Relaxed crystal structures

BaFe2P4 (I4/mmm), relaxed in r2SCAN:
{"group": "I4/mmm", "cell": {"a": 6.692, "c": 5.564}, "sites": [["Ba", "2a", 0, 0, 0], ["Fe", "4d", 0, 0.5, 0.25], ["P", "8j", 0.2515, 0.5, 0]]}

Ba2VP4 (I-42d), relaxed in r2SCAN:
{"group": "I-42d", "cell": {"a": 10.225, "c": 7.285}, "sites": [["Ba", "8d", 0.3743, 0.25, 0.125], ["V", "4a", 0, 0, 0], ["P", "16e", 0.0669, 0.1572, 0.2039]]}

MnSi2P4 (Cm), relaxed in r2SCAN:
{"group": "Cm", "cell": {"a": 6.466, "b": 7.147, "c": 5.401, "beta": 117.54}, "sites": [["Mn", "2a", 0, 0, 0], ["P", "2a", 0.414, 0, 0.1508], ["P", "2a", 0.5956, 0, 0.8758], ["Si", "4b", 0.0651, 0.2132, 0.3499], ["P", "4b", 0.9353, 0.2224, 0.6708]]}

VSi2P4 (R3m), relaxed in r2SCAN:
{"group": "R3m", "cell": {"a": 3.477, "c": 38.372}, "sites": [["V", "3a", 0, 0, 0], ["P", "3a", 0, 0, 0.3686], ["P", "3a", 0, 0, 0.2981], ["Si", "3a", 0, 0, 0.4273], ["Si", "3a", 0, 0, 0.2394], ["P", "3a", 0, 0, 0.1202], ["P", "3a", 0, 0, 0.8798]]}

KFe2P4 (I4/mmm), relaxed in r2SCAN:
{"group": "I4/mmm", "cell": {"a": 6.636, "c": 5.351}, "sites": [["K", "2a", 0, 0, 0], ["Fe", "4d", 0, 0.5, 0.25], ["P", "8j", 0.2539, 0.5, 0]]}

MnSi2P4 (Cm), relaxed in PBEsol:
{"group": "Cm", "cell": {"a": 6.338, "b": 7.085, "c": 5.346, "beta": 116.83}, "sites": [["Mn", "2a", 0, 0, 0], ["P", "2a", 0.4071, 0, 0.1515], ["P", "2a", 0.6021, 0, 0.8793], ["Si", "4b", 0.0639, 0.2112, 0.348], ["P", "4b", 0.9344, 0.222, 0.6779]]}

CoSi2P4 (C2), relaxed in r2SCAN:
{"group": "C2", "cell": {"a": 11.57, "b": 5.259, "c": 7.912, "beta": 100.53}, "sites": [["P", "2a", 0, 0, 0], ["Si", "4c", 0.7863, 0.5016, 0.8619], ["Co", "4c", 0.0652, 0.4966, 0.696], ["Si", "4c", 0.858, 0.0003, 0.5739], ["P", "4c", 0.9371, 0.2745, 0.7858], ["P", "4c", 0.7096, 0.7667, 0.6452], ["P", "2b", 0, 0.7628, 0.5], ["P", "4c", 0.1339, 0.7364, 0.9008]]}

CsFe2P4 (I4/mmm), relaxed in r2SCAN:
{"group": "I4/mmm", "cell": {"a": 6.721, "c": 5.914}, "sites": [["Cs", "2a", 0, 0, 0], ["Fe", "4d", 0, 0.5, 0.25], ["P", "8j", 0.2548, 0.5, 0]]}

CsFe2P4 (I4/mmm), relaxed in PBEsol:
{"group": "I4/mmm", "cell": {"a": 6.682, "c": 5.498}, "sites": [["Cs", "2a", 0, 0, 0], ["Fe", "4d", 0, 0.5, 0.25], ["P", "8j", 0.2472, 0.5, 0]]}

LaMn2P4 (I4/mmm), relaxed in r2SCAN:
{"group": "I4/mmm", "cell": {"a": 6.763, "c": 5.322}, "sites": [["La", "2a", 0, 0, 0], ["Mn", "4d", 0, 0.5, 0.25], ["P", "8j", 0.2609, 0.5, 0]]}

CsFe2P4 (Fddd), relaxed in r2SCAN:
{"group": "Fddd", "origin": 1, "cell": {"a": 5.507, "b": 18.792, "c": 10.334}, "sites": [["Cs", "8b", 0, 0, 0.5], ["Fe", "16f", 0, 0.1188, 0], ["P", "32h", 0.9435, 0.0574, 0.1942]]}
